Relaxed structures: amorphous Al73Hf27 oxynitride with 17% N

A learned potential made each cell by melting and quenching, and DFT then relaxed it at 0 K.

A cell of the glass, with its volume free (Al28Hf11N10O49), relaxed in r2SCAN+rVV10:
98
Lattice="10.3809 0 0 0 10.3809 0 0 0 10.3809" pbc="T T T"
O 7.69 2.047 0.025
Al 7.381 3.822 0.038
N 2.037 7.539 0.089
Al 2.819 9.329 0.133
Al 0.187 4.092 0.172
Al 0.275 7.864 0.321
Hf 9.27 0.809 0.492
O 4.283 5.384 0.483
Al 5.913 1.697 0.638
O 8.939 4.497 0.819
Al 6.01 9.286 0.753
Hf 2.144 1.774 0.909
O 4.151 2.319 0.894
Al 2.651 6.099 1
Hf 7.987 6.923 0.965
N 1.689 4.511 1.079
O 4.3 9.009 1.076
O 6.368 3.458 1.534
Al 4.651 3.913 1.47
N 2.024 10.211 1.818
O 9.916 7.686 1.901
O 6.062 0.492 1.959
N 6.929 8.358 2.173
O 9.231 2.436 2.378
N 9.163 10.257 2.437
O 7.326 5.781 2.551
O 1.541 2.487 2.747
O 2.425 6.426 2.756
Hf 8.502 4.148 2.893
O 3.953 4.124 3.027
Hf 3.821 9.619 3.019
Hf 0.506 9.155 3.149
Hf 1.848 4.507 3.177
Hf 7.222 10.08 3.429
O 4.588 7.638 3.507
Al 9.479 1.252 3.621
O 10.256 4.962 3.649
Hf 6.477 7.157 3.792
O 3.45 1.026 4.081
O 2.345 8.727 4.077
Al 1.873 1.668 4.251
Al 3.129 7.16 4.398
O 5.385 10.038 4.437
N 0.496 0.551 4.565
O 8.096 1.083 4.743
O 7.911 3.645 4.715
O 10.171 7.889 4.775
Al 10.032 6.151 4.916
O 7.398 8.596 4.86
Hf 4.338 3.983 4.98
O 2.235 3.178 5.146
O 8.259 6.279 5.091
O 5.71 5.564 5.178
N 2.799 5.587 5.293
Al 4.682 0.961 5.361
N 5.491 2.518 5.637
Al 7.299 4.963 5.728
Al 8.704 8.127 5.914
O 4.017 7.777 6.148
Al 7.875 2.337 6.154
Al 10.193 0.614 6.273
O 0.103 5.577 6.514
N 9.597 2.235 6.849
Hf 1.833 4.472 6.844
Al 4.123 6.134 6.838
O 9.223 9.57 6.751
O 3.828 0.382 6.873
O 4.26 4.279 7.123
O 7.266 4.047 7.159
Al 4.386 9.086 7.256
O 6.821 1.575 7.514
Al 5.766 3.096 7.486
O 8.283 7.145 7.493
O 0.953 0.162 7.625
O 6.143 9.123 7.645
O 1.937 2.64 7.864
Al 2.493 0.915 8.005
O 2.662 5.983 7.977
O 5.404 6.461 8.126
O 0.497 7.791 8.069
Al 9.813 6.265 8.165
Al 0.137 2.638 8.334
Al 6.775 7.596 8.344
Al 10.066 9.452 8.386
Al 6.925 0.177 8.495
Al 2.146 7.497 8.637
O 3.342 8.771 8.632
O 0.083 4.524 8.761
O 8.542 10.246 9.127
O 5.743 3.527 9.286
Al 5.357 5.279 9.445
O 2.759 0.598 9.708
O 5.854 0.267 9.894
O 9.478 6.809 9.89
O 6.875 8.111 10.021
O 6.98 5.557 10.09
N 0.289 2.203 10.197
O 0.165 9.542 10.154

A cell of the glass, with its volume free (Al30Hf10N10O50), relaxed in r2SCAN+rVV10:
100
Lattice="10.5376 0 0 0 10.5376 0 0 0 10.5376" pbc="T T T"
O 5.717 4.823 0.12
O 4.529 7.635 0.25
O 8.634 1.011 0.426
Hf 2.082 2.505 0.496
Al 7.981 9.901 0.723
Al 4.423 3.908 0.813
N 9.431 8.631 0.859
O 7.021 6.777 0.987
O 0.604 1.164 1.092
Al 0.243 9.923 1.193
Al 9.685 2.223 1.303
N 0.371 3.718 1.285
O 2.851 4.442 1.325
Al 2.129 7.617 1.644
O 8.304 4.371 1.743
Al 6.658 4.856 1.687
O 1.828 9.312 1.824
N 3.16 1.531 1.889
Al 8.295 7.683 1.948
Hf 5.392 7.753 2.114
N 6.999 9.147 2.051
N 5.434 3.505 2.265
Al 1.432 4.76 2.442
O 1.063 6.506 2.522
Al 4.664 1.957 2.843
O 9.004 2.126 2.932
O 3.446 7.405 2.86
O 5.887 5.978 3.01
O 10.429 10.3 3.033
Hf 1.958 0.395 3.118
Al 8.752 3.832 3.358
O 8.354 6.829 3.494
O 5.534 0.684 3.683
Al 6.689 9.911 3.655
Hf 4.432 4.561 3.875
Al 9.672 0.946 4.093
N 2.426 4.903 4.072
O 5.663 8.471 4.134
Al 2.224 6.797 4.194
O 0.962 1.705 4.348
N 3.919 2.684 4.458
O 7.408 4.282 4.479
N 10.151 4.368 4.469
O 3.241 10.245 4.462
Al 6.894 6.084 4.631
O 8.049 10.412 4.611
Hf 9.804 6.35 4.916
N 0.797 7.554 5.093
Al 4.267 8.96 5.08
Hf 2.04 3.167 5.327
Al 4.575 1.167 5.379
O 9.12 1.816 5.586
N 5.399 5.317 5.607
O 3.276 7.656 5.645
Al 7.63 0.967 5.949
O 6.192 1.988 5.871
Al 9.562 3.48 5.99
O 8.005 6.706 5.979
Al 6.462 3.752 6.067
O 5.05 10.054 6.262
O 3.129 1.564 6.549
Al 1.734 8.092 6.525
O 2.657 4.64 6.819
O 0.501 3.124 6.901
O 8.069 3.736 6.977
O 10.17 5.69 7.004
Al 4.324 5.16 7.116
O 1.37 9.743 7.208
O 7.451 0.232 7.514
O 5.349 3.779 7.659
Al 1.269 5.293 7.728
Hf 8.646 6.795 7.902
O 1.807 7.026 7.964
Hf 2.883 0.372 8.072
Hf 5.845 9.66 8.163
O 6.765 7.827 8.313
O 9.735 1.015 8.447
O 9.669 8.455 8.351
Al 0.015 9.986 8.366
Al 0.276 2.554 8.546
O 3.776 9.02 8.535
O 4.788 0.841 8.626
O 4.279 6.234 8.559
Al 7.874 3.778 8.722
Al 5.21 2.516 8.868
O 7.509 5.454 8.914
O 1.702 1.597 9.119
Al 8.026 0.929 9.164
O 6.955 2.389 9.237
O 1.166 4.239 9.174
Al 3.103 7.488 9.225
O 9.421 3.388 9.481
Hf 5.949 6.564 9.697
O 9.88 6.265 9.754
O 7.013 10.077 9.812
O 0.737 9.611 9.915
O 3.955 2.899 10.025
Al 0.033 7.893 10.02
Al 10.394 4.683 10.33
O 1.816 7.3 10.486

A cell of the glass, with its volume free (Al28Hf11N10O49), relaxed in r2SCAN+rVV10:
98
Lattice="10.4326 0 0 0 10.4326 0 0 0 10.4326" pbc="T T T"
O 8.017 9.222 0.015
O 9.492 2.835 0.191
N 1.106 4.694 0.16
Al 1.808 10.258 0.604
Al 7.535 5.602 0.747
O 9.236 5.366 0.93
O 4.738 7.313 0.919
O 4.903 2.857 1.137
Hf 0.528 6.533 1.086
Al 3.196 2.559 1.342
Al 3.136 8.087 1.395
O 2.946 0.823 1.509
Hf 0.047 3.609 1.787
O 6.771 4.385 1.768
Hf 8.138 8.804 1.917
O 1.472 9.089 1.891
O 7.42 1.577 2.048
O 7.144 6.902 1.966
O 2.373 6.62 2.067
Al 6.124 2.688 2.381
O 9.764 7.723 2.367
Al 5.453 7.704 2.5
O 0.231 1.732 2.637
N 2.257 3.504 2.676
O 4.042 8.899 2.724
Al 3.742 0.187 2.975
O 0.433 5.372 3.021
O 9.304 10.041 3.084
O 4.867 1.522 3.219
Al 6.751 5.426 3.195
Al 0.325 8.977 3.243
O 6.538 8.987 3.182
Al 2.228 5.316 3.282
O 9.141 3.532 3.419
Hf 8.666 1.526 3.524
O 5.17 6.231 3.508
O 2.412 0.488 4.12
O 6.293 3.474 4.085
Hf 1.461 2.272 4.175
Al 9.782 4.971 4.427
N 7.924 5.612 4.557
O 7.115 0.937 4.781
N 0.873 8.878 5.022
Hf 5.067 2.15 5.148
N 2.678 5.845 5.079
Al 4.556 6.213 5.208
Hf 6.458 9.564 5.181
O 4.631 0.088 5.37
N 0.596 3.78 5.429
O 8.303 8.695 5.418
O 9.664 1.41 5.463
O 3.149 2.787 5.463
O 10.141 6.446 5.501
Al 6.99 4.395 5.582
Al 8.439 6.957 5.664
O 5.448 7.712 5.685
Al 1.394 7.185 5.8
O 5.342 4.853 6.032
Hf 2.668 10.034 5.986
Al 2.279 4.284 6.113
Hf 9.974 9.925 6.21
Al 9.792 2.95 6.558
O 2.924 8.193 6.609
O 5.907 1.899 6.932
N 8.063 3.671 6.877
N 1.136 0.405 7.042
O 7.434 6.637 7.18
Al 6.004 7.758 7.381
O 1.091 6.976 7.574
N 6.458 9.538 7.599
O 3.564 0.484 7.823
O 2.519 3.936 7.826
O 9.319 8.775 7.922
Al 5.305 0.532 7.99
Al 7.243 2.363 8.056
Hf 2.009 1.872 8.316
N 0.085 2.809 8.253
Al 7.645 5.185 8.282
O 4.693 7.372 8.437
O 8.426 0.961 8.524
Al 10.071 7.246 8.509
Hf 2.636 7.871 8.639
O 9.345 5.611 8.707
Al 7.933 9.653 8.741
O 5.861 1.565 9.302
O 7.124 3.712 9.261
Al 9.816 1.583 9.442
Al 10.166 4.196 9.487
Al 2.709 4.512 9.564
O 4.557 4.574 9.65
O 6.76 6.142 9.699
O 2.93 6.311 9.731
O 0.845 0.683 9.87
Al 4.902 6.321 9.864
O 0.519 7.735 9.937
O 2.764 2.685 10.049
Al 5.553 3.165 9.978
O 2.9 9.065 10.277

A cell of the glass, with its volume free (Al28Hf10N10O47), relaxed in r2SCAN+rVV10:
95
Lattice="10.2308 0 0 0 10.2308 0 0 0 10.2308" pbc="T T T"
O 6.83 0.312 0.078
O 9.463 4.119 0.067
O 5.038 8.137 0.096
O 9.45 1.541 0.331
Al 6.383 6.933 0.366
Al 0.871 0.907 0.48
O 1.99 2.202 0.742
O 4.54 3.084 0.702
Al 6.144 3.944 0.776
O 4.06 0.158 0.926
N 2.442 7.482 0.873
O 2.077 4.66 1.092
Hf 0.471 8.256 1.062
O 9.454 6.592 1.189
Al 7.963 9.599 1.275
Al 9.191 3.036 1.36
Al 3.805 8.62 1.411
O 7.08 8.097 1.515
O 7.397 2.915 1.578
N 6.141 5.572 1.588
Al 4.068 1.725 1.827
O 1.067 10.136 1.907
Al 2.191 6.039 2.21
Al 1.615 3.365 2.405
O 9.291 8.761 2.524
O 8.03 0.579 2.664
Hf 8.123 6.805 2.813
N 10.179 2.588 2.85
O 3.716 6.504 3.006
Al 7.054 2.002 3.085
O 2.997 2.507 3.086
O 1.149 7.219 3.088
O 4.043 9.079 3.143
N 5.311 1.592 3.204
Al 5.283 5.786 3.187
Hf 9.984 0.373 3.405
O 1.653 4.793 3.505
O 8.707 5.029 3.458
O 6.343 6.858 4.12
Al 9.36 3.591 4.241
O 5.226 4.349 4.301
Al 4.156 2.833 4.43
Hf 2.904 7.942 4.383
Al 0.18 7.681 4.513
Hf 5.061 0.059 4.585
O 8.699 7.618 4.626
N 1.216 9.185 4.646
N 7.657 2.781 4.712
Al 1.649 5.03 5.241
N 9.7 0.897 5.362
Al 6.707 4.232 5.359
O 6.783 9.816 5.537
O 3.071 6.247 5.589
O 0.212 3.916 5.658
O 4.012 8.907 5.731
N 4.262 1.545 5.764
O 2.909 3.777 5.795
O 0.614 6.521 5.835
Hf 7.144 7.459 5.985
Al 0.738 10.111 6.114
Hf 7.936 1.253 6.199
O 7.642 5.507 6.22
Al 2.57 2.418 6.911
O 5.816 4.163 6.945
Hf 4.245 5.402 7
O 1.906 0.774 7.088
N 5.465 6.998 7.172
Al 10.063 3.812 7.395
Al 10.14 7.007 7.41
Al 4.404 8.431 7.397
O 0.521 8.878 7.406
Al 4.838 1.362 7.493
O 8.459 3.086 7.544
O 8.532 7.928 7.47
O 6.518 1.412 7.779
O 8.858 0.613 8.015
Al 7.391 4.773 7.992
O 9.465 5.369 7.985
O 1.373 3.284 8.094
O 2.831 7.961 8.09
O 3.798 2.598 8.238
Al 2.347 9.709 8.273
N 4.313 10.035 8.316
Al 9.314 9.247 8.447
O 3.233 5.416 8.819
O 0.549 6.935 9.21
Hf 7.816 1.892 9.27
O 6.769 3.676 9.374
O 7.492 6.161 9.374
Al 2.361 6.889 9.389
Hf 2.804 3.569 9.729
O 1.326 9.854 9.657
Al 9.29 5.789 9.832
Al 5.223 9.896 9.893
O 9.108 9.071 10.175

A cell of the glass, with its volume free (Al28Hf11N10O49), relaxed in r2SCAN+rVV10:
98
Lattice="10.4618 0 0 0 10.4618 0 0 0 10.4618" pbc="T T T"
Hf 4.368 3.137 0.14
O 9.457 5.57 0.346
O 8.826 9.822 0.279
O 7.579 4.032 0.432
Al 3.574 8.816 0.367
O 4.853 4.9 0.734
O 5.888 1.944 0.85
O 7.192 6.748 0.915
O 0.291 8.033 0.913
O 0.811 0.277 1.103
Al 1.752 3.765 1.138
O 1.558 5.561 1.129
O 4.041 10.371 1.121
Al 10.165 1.667 1.306
Al 8.267 5.417 1.556
Al 7.283 2.926 1.79
O 2.799 8.074 1.753
O 8.446 1.473 1.95
N 3.072 2.657 1.976
O 0.378 3.105 2.049
Al 8.32 10.137 1.961
N 6.802 9.232 2.256
Al 5.041 5.044 2.439
Al 3.42 0.895 2.503
Al 2.259 6.519 2.467
Al 6.895 7.462 2.48
Hf 0.989 9.083 2.591
O 8.562 4.072 2.699
O 5.97 3.584 2.996
O 3.364 5.204 2.969
O 8.325 6.665 3.106
O 5.609 6.518 3.216
O 9.619 10.036 3.212
O 4.827 0.79 3.575
Al 2.887 3.567 3.568
N 1.094 7.367 3.592
O 2.217 0.053 3.685
Al 10.103 3.837 3.679
Al 5.988 9.947 3.72
O 7.183 0.738 4.34
Al 8.965 0.81 4.413
O 1.427 4.161 4.373
Hf 5.739 2.35 4.691
O 9.562 2.44 4.656
Al 8.491 6.424 4.815
O 5.242 8.658 4.797
O 3.823 2.94 4.875
Al 5.224 6.819 4.946
O 9.467 4.961 5.068
Al 0.732 7.555 5.309
O 3.951 5.816 5.489
Al 2.339 10.451 5.507
O 7.174 3.409 5.742
O 6.864 6.526 5.675
Al 2.427 4.982 5.802
O 9.577 0.155 5.91
N 9.402 7.636 5.861
Al 8.906 3.611 6.097
O 1.666 8.924 6.062
O 3.893 0.121 6.338
N 1.384 6.329 6.542
Al 5.102 9.321 6.488
O 1.657 1.137 6.727
O 5.411 2.103 6.715
O 6.769 9.714 6.703
Hf 8.567 9.129 7.024
Al 10.397 1.2 7.073
O 2.543 3.801 7.16
O 9.804 2.776 7.375
O 4.346 8.007 7.401
Hf 3.588 1.98 7.487
Al 7.201 6.368 7.451
N 8.31 4.884 7.648
Hf 10.055 6.237 7.571
Hf 6.41 3.603 7.714
Hf 2.253 7.867 7.777
O 5.787 5.667 8.138
O 9.609 0.071 8.396
N 7.92 7.719 8.428
O 4.623 3.508 8.646
Al 2.159 4.636 8.667
O 7.542 2.382 8.757
Al 4.691 6.834 8.813
N 0.352 7.735 8.752
O 3.022 6.222 8.859
N 0.421 4.986 8.984
O 4.104 1.165 9.255
Hf 9.106 3.924 9.423
Al 8.301 0.914 9.498
O 2.36 9.171 9.522
O 6.759 10.421 9.654
Hf 0.333 9.429 9.926
O 2.382 3.455 9.988
O 9.64 2.028 10.14
N 5.063 8.119 10.062
Hf 7.051 8.369 10.149
Al 5.282 0.514 10.4
Al 0.442 6.41 10.387

A cell of the glass, with its volume free (Al30Hf10N10O50), relaxed in r2SCAN+rVV10:
100
Lattice="10.3091 0 0 0 10.3091 0 0 0 10.3091" pbc="T T T"
O 8.201 3.469 0.029
O 6.699 7.33 0.144
Al 10.027 3.042 0.323
O 0.52 4.64 0.32
O 5.841 4.92 0.258
Al 9.995 6.151 0.328
Al 4.172 5.616 0.377
O 1.571 2.537 0.521
Hf 9.097 0.066 0.629
O 3.247 0.891 0.619
Al 5.195 0.979 0.68
N 5.151 9.409 0.794
Hf 3.128 9.07 0.937
Al 6.737 3.596 1.085
O 7.07 0.957 1.25
Al 1.99 4.116 1.38
O 5.282 2.62 1.649
O 8.343 8.853 1.634
N 0.571 9.639 1.645
N 9.703 1.828 1.665
O 3.172 5.399 1.871
Hf 6.432 8.177 1.904
O 9.765 6.447 2.033
Hf 1.523 1.123 2.115
O 7.513 4.009 2.633
O 2.798 2.905 2.717
O 3.577 7.882 2.699
O 0.724 4.077 2.79
O 5.766 6.445 2.77
O 3.086 0.031 2.853
Al 6.756 0.888 3
Hf 9.808 8.391 3.011
Al 4.036 6.221 3.232
Al 4.483 2.866 3.263
Hf 9.3 2.741 3.368
Al 0.139 5.592 3.448
O 6.59 9.535 3.451
O 7.964 7.311 3.901
O 5.479 1.637 4.035
O 4.665 4.534 3.962
Al 3.451 9.088 3.977
O 7.938 1.57 4.135
Hf 7.035 5.404 4.107
O 0.765 7.101 4.059
N 0.688 1.667 4.177
Al 1.753 3.148 4.225
O 9.174 4.764 4.459
O 9.614 9.473 4.651
O 3.445 6.462 4.976
Al 0.698 0.092 5.24
O 3.275 2.764 5.177
Hf 6.941 8.579 5.244
O 4.827 8.951 5.207
N 1.503 4.682 5.299
N 2.167 9.205 5.3
Al 6.631 1.866 5.408
Al 3.441 4.668 5.377
O 6.882 3.743 5.458
O 6.167 6.609 5.623
Hf 1.615 7.069 5.93
Al 10.098 4.695 6.029
O 6.967 0.242 6.182
Al 3.601 9.308 6.455
O 9.938 6.331 6.56
Al 3.577 2.077 6.747
O 5.404 2.31 6.815
Al 4.831 6.615 6.841
Al 5.959 4.015 6.947
O 0.66 0.687 6.996
N 4.316 4.813 7.01
O 8.02 8.391 6.983
O 9.614 3.405 7.109
O 3.956 0.453 7.277
O 3.522 7.79 7.306
O 0.892 8.306 7.437
Al 0.6 2.314 7.703
Al 7.786 10.007 7.829
O 1.964 5.961 7.871
N 2.382 2.728 8.007
Al 5.623 0.957 8.064
Hf 9.429 7.49 8.137
O 7.115 4.346 8.184
Al 2.88 4.536 8.195
O 7.422 1.468 8.297
O 5.841 6.818 8.279
Al 0.727 9.809 8.37
O 6.105 9.593 8.531
Al 8.289 2.989 8.571
Al 2.246 7.515 8.855
N 9.283 9.602 8.975
O 9.908 2.098 9.142
O 2.155 9.374 9.329
O 4.9 1.843 9.425
Al 6.884 5.814 9.361
O 8.667 6.118 9.433
Al 5.427 8.191 9.492
O 0.615 7.272 9.714
Al 3.098 2.286 9.767
O 3.275 4.227 9.946
N 3.72 7.301 10.061
